Relaxed surfaces of LaCaSrCu2Si3Zn (P63mc)

Miller indices refer to the conventional cell with roughly a = 4.2 Å, c = 25.9 Å. A slab's termination, or an adsorbate's site, needn't be the most stable one. Unless it was free, the lattice is the bulk crystal's, which may come from another functional.

A (0001) slab (4 Ca, 8 Cu, 4 La, 12 Si, 4 Sr and 4 Zn atoms), relaxed in r2SCAN with the first 26 atoms held:
36
Lattice="4.1748 0 0 0 7.231 0 0 0 41.5665" pbc="T T F"
La 0 0 12.223
La 2.087 3.616 12.223
Cu 2.087 1.205 14.346
Si 0 2.41 14.282
Cu 0 4.821 14.346
Si 2.087 6.026 14.282
Ca 0 0 16.319
Ca 2.087 3.616 16.319
Zn 0 2.41 18.405
Zn 2.087 6.026 18.405
Si 2.087 1.205 18.453
Si 0 4.821 18.453
Sr 0 0 20.783
Sr 2.087 3.616 20.783
Cu 2.087 1.205 23.043
Si 0 2.41 23.044
Cu 0 4.821 23.043
Si 2.087 6.026 23.044
La 0 0 25.186
La 2.087 3.616 25.186
Si 2.087 1.205 27.245
Si 0 4.821 27.245
Cu 0 2.41 27.309
Cu 2.087 6.026 27.309
Ca 0 0 29.283
Ca 2.087 3.616 29.283
Sr 0 7.201 8.163
Si 2.087 1.218 10.067
Cu 0 2.438 10.068
Cu 2.087 5.985 10.077
Si 0 4.812 10.167
Zn 0 4.868 31.288
Si 2.087 6.034 31.259
Zn 2.087 1.149 31.491
Si 0 2.397 31.546
Sr 2.087 3.735 33.342

A (0001) slab (2 Ca, 4 Cu, 2 La, 6 Si, 2 Sr and 2 Zn atoms), relaxed in r2SCAN with the first 11 atoms held:
18
Lattice="4.1748 0 0 -2.0874 3.6155 0 0 0 39.4805" pbc="T T F"
Cu 2.087 1.205 12.457
Si 0 2.41 12.459
La 0 0 14.601
Si 2.087 1.205 16.66
Cu 0 2.41 16.724
Ca 0 0 18.697
Zn 2.087 1.205 20.783
Si 0 2.41 20.831
Sr 0 0 23.161
Si 2.087 1.205 25.422
Cu 0 2.41 25.42
Zn 0 2.41 7.684
Si 2.087 1.205 7.909
Sr 0 0 10.137
La 0 0 27.451
Cu 2.087 1.205 29.634
Si 0 2.41 29.647
Ca 0 0 31.383

A (10-16) slab (8 Ca, 16 Cu, 8 La, 24 Si, 8 Sr and 8 Zn atoms), relaxed in r2SCAN with the first 36 atoms held:
72
Lattice="4.1748 0 0 0 33.805 0 0 0 25.0869" pbc="T T F"
Zn 0 11.621 10.593
Si 2.087 28.56 10.623
Si 2.087 6.139 10.72
Cu 0 0.595 10.796
Si 2.087 17.499 10.797
Cu 0 23.09 10.761
Ca 0 8.475 11.103
Ca 2.087 25.377 11.103
La 2.087 3.013 11.247
Sr 2.087 14.218 11.195
La 0 19.915 11.247
Sr 0 31.121 11.195
Si 2.087 10.884 11.548
Zn 0 27.75 11.517
Si 2.087 22.268 11.644
Cu 0 5.414 11.685
Cu 0 16.724 11.72
Si 2.087 33.628 11.721
Zn 2.087 9.301 13.366
Si 0 26.24 13.396
Si 0 3.818 13.493
Cu 2.087 20.77 13.534
Si 0 15.179 13.57
Cu 2.087 32.08 13.569
Ca 2.087 6.154 13.876
Ca 0 23.057 13.876
La 0 0.693 14.02
Sr 0 11.898 13.967
La 2.087 17.595 14.02
Sr 2.087 28.801 13.967
Si 0 8.564 14.321
Zn 2.087 25.43 14.29
Si 0 19.948 14.417
Cu 2.087 3.094 14.458
Cu 2.087 14.404 14.493
Si 0 31.308 14.494
Zn 2.087 13.841 8.001
Si 0 30.888 7.96
Si 0 8.312 8.127
Cu 2.087 2.72 8.239
Si 0 19.836 8.207
Cu 2.087 25.232 8.215
Sr 2.087 33.356 8.29
Ca 2.087 10.603 8.354
Sr 0 16.619 8.47
La 2.087 22.156 8.478
Ca 0 27.709 8.469
La 0 5.277 8.588
Si 0 13.133 8.64
Zn 2.087 30.072 8.697
Cu 2.087 7.606 8.798
Si 0 24.597 8.832
Si 0 2.132 8.936
Cu 2.087 19.033 8.907
Zn 0 7.002 16.199
Si 2.087 1.499 16.296
Cu 0 18.457 16.35
Si 2.087 23.984 16.322
Si 2.087 12.844 16.354
Cu 0 29.817 16.419
Ca 2.087 20.692 16.546
La 2.087 32.158 16.639
Ca 0 3.965 16.709
Sr 2.087 9.526 16.674
La 0 15.333 16.78
Sr 0 26.58 16.815
Zn 0 23.178 16.903
Cu 0 0.959 17.019
Si 2.087 6.192 16.973
Cu 0 12.238 17.016
Si 2.087 17.629 17.046
Si 2.087 29.103 17.063

A (1 1 -2 12) slab (14 Ca, 28 Cu, 14 La, 42 Si, 14 Sr and 14 Zn atoms), relaxed in r2SCAN with the first 54 atoms held:
126
Lattice="7.231 0 0 0 36.0505 0 0 0 24.8681" pbc="T T F"
Zn 1.205 0.124 10.822
Zn 6.026 18.149 10.822
Si 6.026 0.158 10.855
Ca 0 15.199 10.874
Si 1.205 18.184 10.855
Ca 0 33.224 10.874
Sr 0 3.285 10.973
Si 1.205 6.361 11.043
Cu 6.026 6.36 11.042
La 0 9.352 11.031
Cu 1.205 12.329 11.004
Si 6.026 12.283 10.96
Sr 0 21.31 10.973
Cu 1.205 24.385 11.042
Si 6.026 24.386 11.043
La 0 27.377 11.031
Si 1.205 30.308 10.96
Cu 6.026 30.354 11.004
Zn 2.41 16.699 12.324
Zn 4.821 34.724 12.324
Ca 3.616 13.748 12.375
Si 4.821 16.733 12.357
Ca 3.616 31.774 12.375
Si 2.41 34.758 12.357
Sr 3.616 1.834 12.475
Cu 2.41 4.91 12.543
Si 4.821 4.911 12.544
La 3.616 7.902 12.532
Si 2.41 10.833 12.461
Cu 4.821 10.879 12.505
Sr 3.616 19.86 12.475
Si 2.41 22.936 12.544
Cu 4.821 22.935 12.543
La 3.616 25.927 12.532
Cu 2.41 28.904 12.505
Si 4.821 28.858 12.461
Zn 6.026 15.249 13.825
Zn 1.205 33.274 13.825
Ca 0 12.298 13.877
Si 1.205 15.283 13.858
Ca 0 30.323 13.877
Si 6.026 33.308 13.858
Sr 0 0.384 13.976
Si 1.205 3.46 14.046
Cu 6.026 3.459 14.045
La 0 6.451 14.033
Cu 1.205 9.428 14.007
Si 6.026 9.382 13.962
Sr 0 18.409 13.976
Cu 1.205 21.484 14.045
Si 6.026 21.485 14.046
La 0 24.477 14.033
Si 1.205 27.407 13.962
Cu 6.026 27.453 14.007
Si 5.978 3.219 7.772
Si 1.253 21.244 7.772
Zn 0.99 2.822 8.033
Sr 7.111 6.245 7.971
Si 6.059 15.186 8.049
Ca 7.144 17.989 7.976
Zn 6.241 20.847 8.033
Sr 0.12 24.27 7.971
Si 1.172 33.211 8.049
Ca 0.087 36.014 7.976
Si 1.182 9.386 8.138
La 0.074 12.248 8.113
Si 6.05 27.411 8.138
La 7.157 30.273 8.113
Cu 1.098 15.017 8.182
Cu 6.133 33.043 8.182
Cu 6.132 9.11 8.283
Cu 1.099 27.135 8.283
Zn 4.919 1.607 9.227
Zn 2.312 19.632 9.227
Si 2.501 1.573 9.32
Si 4.73 19.598 9.32
Sr 3.628 4.725 9.448
Cu 4.851 13.717 9.387
Ca 3.655 16.589 9.403
Sr 3.603 22.75 9.448
Cu 2.38 31.742 9.387
Ca 3.576 34.615 9.403
Cu 2.343 7.801 9.454
La 3.584 10.749 9.546
Si 2.488 13.695 9.471
Cu 4.888 25.827 9.454
La 3.647 28.775 9.546
Si 4.743 31.72 9.471
Si 4.717 7.796 9.594
Si 2.515 25.821 9.594
Si 2.515 7.939 15.435
Ca 3.575 10.889 15.38
Zn 2.316 13.814 15.445
Si 4.732 13.859 15.406
Si 4.716 25.964 15.435
Ca 3.656 28.914 15.38
Zn 4.915 31.84 15.445
Si 2.499 31.884 15.406
Si 4.74 2.05 15.526
La 3.646 5.006 15.489
Sr 3.629 16.985 15.486
Si 2.491 20.075 15.526
La 3.585 23.031 15.489
Sr 3.602 35.01 15.486
Cu 2.379 2.014 15.631
Cu 4.883 7.984 15.594
Cu 4.852 20.04 15.631
Cu 2.348 26.009 15.594
Zn 6.224 12.538 16.641
Zn 1.007 30.563 16.641
Cu 6.121 0.724 16.838
Cu 1.094 6.674 16.784
Ca 0.137 9.436 16.793
Cu 1.11 18.75 16.838
Cu 6.137 24.7 16.784
Ca 7.094 27.461 16.793
Si 1.151 0.524 16.94
La 7.163 3.506 16.902
Si 6.048 6.384 16.891
Si 1.26 12.24 16.938
Si 6.08 18.549 16.94
La 0.068 21.532 16.902
Si 1.183 24.409 16.891
Si 5.971 30.265 16.938
Sr 7.159 15.505 16.981
Sr 0.072 33.53 16.981

A (10-13) slab (8 Ca, 16 Cu, 8 La, 24 Si, 8 Sr and 8 Zn atoms), relaxed in r2SCAN with the first 27 atoms held:
72
Lattice="4.1748 0 0 2.0874 28.1039 0 0 0 28.8192" pbc="T T F"
Si 2.087 15.418 12.286
Si 4.175 24.924 12.343
Si 4.175 6.299 12.39
Sr 2.087 3.748 12.629
Ca 4.175 12.984 12.574
La 2.087 22.56 12.661
Si 4.175 1.133 12.841
Si 2.087 10.64 12.899
Si 4.175 20.119 12.946
Zn 2.087 0.624 13.935
Cu 4.175 10.234 14.036
Cu 2.087 19.652 14.057
Ca 2.087 26.339 14.242
La 2.087 7.81 14.328
Sr 4.175 17.103 14.297
Zn 2.087 14.444 14.491
Cu 4.175 5.367 14.613
Cu 4.175 24.053 14.592
Si 4.175 14.023 15.621
Si 2.087 4.904 15.725
Si 2.087 23.529 15.679
Ca 2.087 11.589 15.909
Sr 4.175 2.353 15.964
La 4.175 21.165 15.996
Si 4.175 9.244 16.235
Si 4.175 27.842 16.177
Si 2.087 18.723 16.281
Zn 2.087 16.971 7.998
Cu 4.175 7.479 8.193
Cu 4.175 27.627 8.53
Zn 4.175 0.887 8.832
Si 4.175 16.639 8.852
Si 2.087 2.04 9.02
Si 2.087 26.463 8.985
Si 2.087 7.162 9.107
Sr 4.175 4.543 9.166
La 4.175 24.2 9.287
Ca 2.087 14.184 9.362
Si 4.175 11.935 9.825
Si 2.087 21.788 9.773
Cu 2.087 11.464 10.654
Cu 4.175 21.191 10.655
La 4.175 9.041 10.837
Sr 2.087 18.644 10.823
Zn 4.175 15.861 11.133
Cu 2.087 25.468 11.236
Ca 4.175 27.769 11.179
Cu 2.087 6.539 11.295
Zn 2.087 27.356 17.286
Cu 2.087 8.846 17.408
Cu 4.175 18.242 17.419
La 4.175 6.395 17.535
Ca 4.175 24.914 17.507
Sr 2.087 15.665 17.573
Zn 4.175 13.045 17.831
Cu 2.087 3.978 17.938
Cu 2.087 22.587 17.892
Si 4.175 22.084 19.04
Si 4.175 3.572 19.132
Si 2.087 12.607 19.078
Ca 4.175 10.251 19.232
Sr 2.087 0.993 19.335
La 2.087 19.703 19.281
Si 2.087 7.79 19.589
Si 4.175 17.274 19.644
Si 2.087 26.551 19.615
Cu 4.175 7.455 20.424
Cu 2.087 16.86 20.434
Zn 4.175 25.908 20.443
Ca 2.087 23.61 20.589
La 2.087 5.018 20.711
Sr 4.175 14.282 20.759
